Relaxed structures: P-3m1 Li2CeP2(0001) on R-3m Bi2Te2Se(0001)

1 cell of Li2CeP2(0001) on 1 of Bi2Te2Se(0001), with [2-1-10] along [1-210]; the film is strained by +4.0% and +4.0% in the plane and −2.1% along its normal. The learned potential PET-MAD placed the film on the substrate, for up to three pairs of terminations. DFT then relaxed up to 6 Å on each side of the interface, with the rest of the substrate held and the rest of the film rigid, and the same atoms of each slab alone.

The interface (6 Bi, 4 Ce, 8 Li, 8 P, 3 Se and 6 Te atoms), relaxed in r2SCAN+rVV10:
35
Lattice="4.3063 0 0 -2.1532 3.7294 0 0 0 67.2" pbc="T T F"
Te 0.008 0.005 6.576
Bi 2.159 1.248 8.331
Se 0.005 2.49 10.182
Bi 0 0 12.019
Te 2.153 1.243 13.777
Te 0 2.486 16.882
Bi 0 0 18.64
Se 2.153 1.243 20.487
Bi 0 2.486 22.334
Te 0 0 24.092
Te 2.153 1.243 27.197
Bi 0 2.486 28.955
Se -2.15 3.728 30.793
Bi 2.152 1.239 32.631
Te -0.003 2.488 34.43
Li 2.158 1.282 36.611
P 0.005 0.039 37.528
Ce 0.004 2.527 38.987
P 2.157 1.284 40.426
Li 0.003 0.042 41.386
Li 2.156 1.285 43.002
P 0.003 0.042 43.966
Ce 0.004 2.528 45.44
P 2.157 1.286 46.915
Li 0.003 0.042 47.878
Li 2.156 1.285 49.494
P 0.003 0.042 50.458
Ce 0.004 2.528 51.932
P 2.157 1.286 53.407
Li 0.003 0.042 54.37
Li 2.156 1.285 55.986
P 0.007 0.044 56.929
Ce 0.011 2.534 58.381
P 2.159 1.291 59.855
Li 0.006 0.051 60.649

The strained slab of P-3m1 Li2CeP2(0001) alone (4 Ce, 8 Li and 8 P atoms), relaxed in r2SCAN+rVV10:
20
Lattice="4.3063 0 0 -2.1532 3.7294 0 0 0 38.4" pbc="T T F"
Li 2.158 1.286 7.211
P 0.004 0.043 8.031
Ce 0.005 2.53 9.499
P 2.158 1.287 10.942
Li 0.004 0.045 11.9
Li 2.157 1.288 13.517
P 0.004 0.045 14.48
Ce 0.005 2.531 15.954
P 2.158 1.288 17.429
Li 0.004 0.045 18.392
Li 2.157 1.288 20.009
P 0.004 0.045 20.972
Ce 0.005 2.531 22.446
P 2.158 1.288 23.921
Li 0.004 0.045 24.884
Li 2.157 1.288 26.501
P 0.008 0.047 27.444
Ce 0.012 2.537 28.896
P 2.16 1.294 30.37
Li 0.007 0.054 31.163
